Relaxed crystal structures

LiPd2Ag3 (Cmmm), relaxed in r2SCAN:
{"group": "Cmmm", "cell": {"a": 4.019, "b": 12, "c": 3.923}, "sites": [["Li", "2a", 0, 0, 0], ["Pd", "4i", 0, 0.3362, 0], ["Ag", "2c", 0.5, 0, 0.5], ["Ag", "4j", 0, 0.1662, 0.5]]}

LiPd2Ag3 (P4/mmm), relaxed in r2SCAN:
{"group": "P4/mmm", "cell": {"a": 2.904, "c": 10.962}, "sites": [["Li", "1a", 0, 0, 0], ["Pd", "2h", 0.5, 0.5, 0.1384], ["Ag", "2g", 0, 0, 0.3144], ["Ag", "1d", 0.5, 0.5, 0.5]]}

BaPd3Ag2 (Cmmm), relaxed in r2SCAN:
{"group": "Cmmm", "cell": {"a": 5.61, "b": 9.656, "c": 4.525}, "sites": [["Ba", "2a", 0, 0, 0], ["Pd", "4i", 0, 0.3414, 0], ["Pd", "2c", 0.5, 0, 0.5], ["Ag", "4f", 0.25, 0.25, 0.5]]}
